Relaxed structures from a DFT study of one Mn atom on free-standing graphene with a Stone-Wales defect

They can include metastable forms and reference structures, such as a clean host or a free molecule. Learned potentials proposed many of the starting structures, and made any amorphous part.

A slab (C72Mn, net moment 1 μB), relaxed in r2SCAN+rVV10:
73
Lattice="14.7285 0 0 -7.3642 12.7552 0 0 0 14" pbc="T T F"
C 1.856 6.025 5.921
C 4.317 6.01 5.916
C 3.085 6.722 5.885
C 3.074 8.135 5.931
C 1.87 4.62 6.025
C 4.326 4.595 5.977
C 0.621 6.731 5.978
C 5.547 6.71 5.988
C 0.614 8.148 5.994
C 4.297 8.824 6.043
C 1.845 8.851 5.986
C 3.098 3.901 6.056
C 5.555 3.883 6.06
C 6.786 4.585 6.092
C -0.604 6.027 6.105
C 6.778 6.002 6.069
C 5.534 8.12 6.075
C -0.612 8.856 6.11
C 1.842 10.263 6.116
C 6.772 0.345 6.246
C 6.786 1.761 6.219
C 5.557 2.471 6.16
C 0.652 3.942 6.248
C 8.012 3.877 6.214
C -3.051 6.013 6.241
C 9.231 5.997 6.227
C -1.834 6.734 6.165
C 8.001 6.706 6.173
C -1.84 8.151 6.178
C -0.616 10.272 6.18
C 0.615 10.975 6.17
C 0.631 12.39 6.243
C 4.328 1.774 6.27
C 3.108 2.5 6.268
C 8.019 2.461 6.267
C -0.594 4.622 6.262
C 9.241 4.579 6.27
C 10.45 6.717 6.252
C -4.284 8.135 6.32
C 7.99 8.119 6.288
C 6.752 8.812 6.289
C -3.067 8.857 6.313
C 4.274 10.218 6.27
C -1.841 10.981 6.311
C 3.064 10.957 6.279
C -1.823 12.397 6.313
C 9.224 0.337 6.358
C 4.324 0.36 6.411
C 9.246 1.75 6.402
C 10.47 3.871 6.4
C 11.684 4.597 6.353
C 9.214 8.829 6.425
C -3.077 10.279 6.419
C 10.489 2.447 6.539
C -1.813 3.905 6.462
C 3.074 12.371 6.474
C 1.905 1.839 6.621
C 6.722 10.184 6.641
C -4.296 10.984 6.64
C 0.689 2.604 6.654
C -5.533 10.231 6.683
C 5.452 10.854 6.675
C -4.262 12.431 6.674
C 11.639 0.286 6.847
C 11.708 1.743 6.821
C 12.937 2.532 6.837
C 1.957 0.472 6.938
C 7.934 10.825 6.948
C -0.489 2.033 7.156
C 5.357 12.163 7.172
C -0.293 0.942 7.991
C 6.404 12.543 7.999
Mn -6.479 12.249 8.115

A slab (C72Mn, net moment 1 μB), relaxed in r2SCAN+rVV10:
73
Lattice="14.7285 0 0 -7.3642 12.7552 0 0 0 14" pbc="T T F"
C 1.868 6.026 5.833
C 3.098 6.726 5.826
C 4.336 1.771 5.933
C 3.123 2.5 5.944
C 5.566 2.472 5.935
C 3.11 3.908 5.879
C 5.562 3.887 5.916
C 1.88 4.618 5.87
C 4.337 4.602 5.862
C 4.326 6.014 5.853
C 0.636 6.73 5.874
C 5.551 6.709 5.932
C 0.631 8.146 5.874
C 3.09 8.139 5.863
C -0.597 8.854 5.922
C 1.86 8.85 5.883
C -0.598 10.27 5.943
Mn -7.297 12.658 5.884
C 6.782 0.345 5.995
C 1.889 0.398 5.99
C 4.321 0.352 5.971
C 6.792 1.76 5.996
C 0.655 3.923 6.022
C 6.79 4.588 5.972
C -0.591 6.022 5.972
C 6.783 6.001 5.98
C -1.823 6.73 6.002
C 8.008 6.704 6.041
C -1.826 8.146 5.968
C 5.539 8.114 6.014
C 4.314 8.832 5.959
C -3.054 8.852 6.013
C -3.064 10.276 5.998
C 1.857 10.264 5.975
C -4.29 10.98 6.033
C -1.827 10.98 5.967
C 0.632 10.975 5.975
C -4.286 12.409 5.996
C -1.817 12.396 5.974
C 0.645 12.391 6.025
C 9.238 0.34 6.14
C 1.9 1.804 6.054
C 8.022 2.463 6.075
C 8.016 3.88 6.055
C -0.586 4.617 6.084
C 9.241 4.583 6.102
C -3.044 6.018 6.067
C 9.237 6 6.066
C 10.457 6.719 6.065
C -4.274 8.135 6.063
C 8.002 8.117 6.103
C 9.224 8.835 6.12
C 4.298 10.239 6.12
C -5.519 10.255 6.138
C 3.08 10.961 6.119
C 9.247 1.755 6.191
C 0.691 2.541 6.221
C -1.818 3.908 6.236
C 10.471 3.877 6.203
C 11.683 4.604 6.164
C 6.763 8.8 6.157
C 7.967 10.895 6.24
C 10.481 2.457 6.317
C 3.095 12.378 6.254
C 6.757 10.195 6.351
C 11.708 1.756 6.548
C 12.912 2.525 6.507
C 5.498 10.892 6.466
C 11.666 0.298 6.599
C -0.515 1.922 6.709
C 5.382 12.198 7.019
C 14.211 0.87 7.602
C 6.193 12.667 8.174

A slab (C72Mn, net moment 1 μB), relaxed in r2SCAN+rVV10:
73
Lattice="14.7285 0 0 -7.3642 12.7552 0 0 0 14" pbc="T T F"
C 6.008 11.777 5.838
C 7.463 11.798 6.077
C 0.694 0.195 6.513
C 5.567 10.736 6.743
C 7.905 10.664 6.877
C 1.845 0.531 7.189
C 6.728 10.008 7.191
C 4.29 10.247 7.238
C -5.557 10.226 7.283
C -4.341 11.021 7.3
C -4.321 12.462 7.286
Mn 13.556 0.063 7.414
C 3.099 11.015 7.442
C -3.108 10.32 7.541
C 4.266 0.392 7.556
C 4.278 8.859 7.606
C 1.858 10.317 7.598
C -1.865 11.024 7.587
C 0.615 11.025 7.644
C -1.86 12.438 7.606
C 3.114 12.457 7.636
C 6.738 0.386 7.717
C 9.218 0.389 7.75
C 1.817 1.854 7.748
C 6.723 8.742 7.704
C -3.098 8.907 7.744
C 1.832 8.898 7.717
C 9.183 8.858 7.708
C -0.625 10.32 7.665
C 0.615 12.441 7.683
C 11.666 0.442 7.836
C 4.266 1.802 7.766
C 5.48 8.105 7.792
C 0.599 8.201 7.835
C 3.05 8.179 7.792
C -0.631 8.907 7.774
C 6.73 1.796 7.858
C 9.192 1.799 7.926
C 3.039 2.521 7.893
C 5.493 2.498 7.905
C 7.97 8.12 7.871
C -4.316 8.183 7.863
C -1.864 8.206 7.858
C -0.655 1.843 8.047
C 11.624 1.829 8.029
C 0.573 2.534 7.987
C 7.955 2.5 7.973
C 10.401 2.527 8.042
C 4.258 6.034 8.047
C 1.817 6.07 8.038
C 5.485 6.723 8.016
C -1.863 6.795 8.023
C 0.594 6.791 7.99
C 3.045 6.766 7.979
C 12.87 2.559 8.124
C 3.037 3.932 8.056
C 5.493 3.91 8.05
C 7.955 3.912 8.093
C 10.409 3.94 8.132
C 0.587 3.95 8.101
C 4.263 4.623 8.077
C 6.722 4.614 8.11
C 9.182 4.631 8.138
C -0.635 4.672 8.146
C 1.816 4.653 8.083
C 6.724 6.028 8.104
C 9.19 6.044 8.117
C -3.09 6.079 8.096
C -0.634 6.09 8.074
C 7.961 6.729 8.072
C 10.409 6.775 8.053
C -1.864 3.97 8.162
C 11.634 4.666 8.154

A slab (C72Mn, net moment 3 μB), relaxed in r2SCAN+rVV10:
73
Lattice="14.7285 0 0 -7.3642 12.7552 0 0 0 14" pbc="T T F"
C 6.619 10.101 5.865
C 5.392 10.809 5.865
C 6.682 8.731 5.976
C 4.174 10.179 5.976
C 7.713 10.961 5.997
C 5.59 12.186 5.997
C 7.054 12.272 6.05
C 5.454 8.067 6.09
C 7.942 8.114 6.134
C 4.214 8.783 6.09
C 3.01 10.962 6.133
C 11.778 0.29 6.222
C 9.119 8.914 6.222
C -5.684 10.371 6.222
C 3.115 12.381 6.221
C 5.502 6.697 6.341
C 7.979 6.707 6.285
C 3.003 8.139 6.34
C 1.773 10.289 6.284
C 9.241 0.348 6.373
C 11.795 1.717 6.445
C 6.754 6.007 6.382
C 9.217 6.012 6.395
C 10.414 6.761 6.43
C -4.365 8.203 6.374
C 1.78 8.879 6.381
C 0.553 11.014 6.394
C -4.456 11.1 6.445
C 0.603 12.425 6.429
C 9.272 1.759 6.452
C 10.534 2.441 6.47
C 8.03 2.476 6.54
C 8.019 3.892 6.52
C 10.494 3.875 6.516
C 9.25 4.59 6.47
C -1.916 8.218 6.541
C 0.552 8.202 6.55
C -3.158 8.936 6.452
C -0.685 8.916 6.52
C -0.696 10.333 6.469
C -3.199 10.37 6.47
C -1.937 11.052 6.515
C 6.732 0.384 6.562
C 6.781 1.795 6.625
C 6.782 4.605 6.55
C 11.7 4.607 6.6
C -3.079 6.048 6.563
C 4.286 6.046 6.59
C -1.882 6.796 6.626
C 3.047 6.761 6.59
C -1.906 12.463 6.598
C 4.219 0.429 6.745
C 0.293 0.56 6.707
C 13.029 2.443 6.678
C -1.783 3.895 6.746
C 5.556 3.928 6.735
C 0.578 6.802 6.735
C -4.445 12.532 6.677
C 5.562 2.516 6.777
C 4.33 4.665 6.818
C -0.648 6.101 6.777
C 1.829 6.109 6.818
C 1.752 0.628 6.874
C 4.321 1.841 6.901
C -0.378 1.858 6.874
C -0.612 4.689 6.902
C 1.932 1.978 7.145
C 3.153 2.613 7.103
C 0.701 2.688 7.145
C 3.116 4.015 7.05
C 0.641 4.063 7.103
C 1.873 4.733 7.05
Mn 6.753 11.744 8.135

A slab (C72Mn, net moment 3 μB), relaxed in r2SCAN+rVV10:
73
Lattice="14.7285 0 0 -7.3642 12.7552 0 0 0 14" pbc="T T F"
C 1.95 1.95 5.876
C 0.723 2.658 5.876
C 0.287 0.485 6.034
C 1.752 0.571 5.991
C -0.371 1.797 5.991
C 3.168 2.58 6.001
C 0.66 4.027 6.001
C 3.128 3.974 6.131
C 1.888 4.689 6.131
C 4.227 0.376 6.228
C 4.332 1.796 6.153
C 13.025 2.386 6.219
C -1.778 3.843 6.228
C -0.6 4.643 6.153
C -4.436 12.467 6.219
C 5.568 2.467 6.311
C -0.637 6.05 6.311
C 6.739 0.331 6.441
C 6.789 1.742 6.412
C 11.797 1.657 6.44
C 5.561 3.877 6.42
C 4.337 4.616 6.388
C 11.706 4.553 6.381
C -3.073 5.996 6.441
C 1.839 6.059 6.388
C -1.875 6.745 6.411
C 0.588 6.749 6.42
C -4.453 11.039 6.44
C -1.9 12.408 6.381
C 9.278 1.705 6.522
C 8.037 2.424 6.486
C 10.54 2.387 6.473
C 8.026 3.84 6.542
C 10.499 3.821 6.459
C -1.909 8.166 6.486
C -3.153 8.882 6.522
C -0.677 8.865 6.542
C -3.193 10.315 6.473
C -1.93 10.997 6.459
C 9.247 0.294 6.606
C 9.257 4.538 6.556
C 6.79 4.554 6.584
C 4.293 5.994 6.642
C 9.223 5.96 6.642
C 3.054 6.709 6.642
C 10.42 6.708 6.573
C -4.359 8.149 6.605
C 0.559 8.151 6.584
C -0.688 10.28 6.556
C 0.56 10.962 6.642
C 0.609 12.373 6.573
C 11.786 0.225 6.672
C 9.125 8.862 6.75
C -5.688 10.313 6.672
C 7.047 12.194 6.686
C 3.122 12.327 6.75
C 6.763 5.954 6.771
C 7.99 6.656 6.8
C 1.785 8.829 6.771
C 1.779 10.242 6.8
C 5.512 6.647 6.863
C 3.011 8.092 6.863
C 7.954 8.069 6.917
C 3.021 10.917 6.917
C 7.719 10.899 6.863
C 5.59 12.128 6.863
C 5.469 8.025 7.085
C 4.225 8.743 7.085
C 6.702 8.695 7.122
C 4.19 10.146 7.122
C 6.641 10.07 7.148
C 5.411 10.781 7.148
Mn 0.585 1.003 8.124
